Relaxed structures from a DFT study of one Ta atom on free-standing monolayer 1H-MoTe2 with one Te vacancy in the upper face

They can include metastable forms and reference structures, such as a clean host or a free molecule. Learned potentials proposed many of the starting structures, and made any amorphous part.

A slab (Mo21Te41), relaxed in r2SCAN+rVV10:
62
Lattice="15.928 3.0653 0 -10.6187 12.2614 0 0 0 18" pbc="T T F"
Te -1.689 2.913 7.149
Te 5.315 3.015 7.085
Te 8.904 3.028 7.086
Te 0.016 6.043 7.122
Te -3.517 6.081 7.1
Te 3.536 6.065 7.086
Te 7.096 6.096 7.074
Te 10.656 6.095 7.086
Te -5.337 9.189 7.122
Te -1.752 9.162 7.103
Te 1.797 9.174 7.1
Te 5.318 9.179 7.086
Te 8.85 9.195 7.086
Te -7.195 12.23 7.148
Te -3.538 12.229 7.1
Te 0.064 12.252 7.122
Te 3.627 12.341 7.149
Te 1.723 2.901 7.153
Te 12.55 3.04 7.154
Te 7.016 12.347 7.154
Mo 0.016 3.997 8.943
Mo 3.546 4.021 8.892
Mo 7.107 4.048 8.868
Mo 10.669 4.059 8.892
Mo -5.3 7.12 8.888
Mo -1.753 7.109 8.895
Mo 1.789 7.11 8.888
Mo 5.317 7.111 8.868
Mo 8.865 7.129 8.869
Mo 12.419 7.094 8.897
Mo -7.109 10.212 8.943
Mo -3.53 10.189 8.895
Mo 0.026 10.188 8.895
Mo 3.571 10.207 8.897
Mo 7.075 10.208 8.892
Mo -5.32 13.249 8.896
Mo -1.747 13.255 8.888
Mo 1.836 13.275 8.943
Mo 1.64 0.893 9.003
Mo 14.33 3.973 9.003
Mo 5.318 13.423 9.003
Te -1.765 2.993 10.728
Te 1.801 2.986 10.721
Te 5.337 3.033 10.673
Te 8.878 3.04 10.673
Te 12.437 3.065 10.722
Te -3.526 6.088 10.682
Te 0.019 6.089 10.693
Te 3.559 6.081 10.673
Te 7.096 6.096 10.658
Te 10.629 6.104 10.674
Te -5.299 9.163 10.693
Te -1.753 9.162 10.685
Te 1.796 9.162 10.682
Te 5.323 9.151 10.674
Te 8.852 9.167 10.673
Te -3.528 12.234 10.682
Te 0.022 12.232 10.693
Te 3.596 12.234 10.728
Te 7.051 12.237 10.722
Te -7.088 12.257 10.728
Te 5.327 15.292 10.926
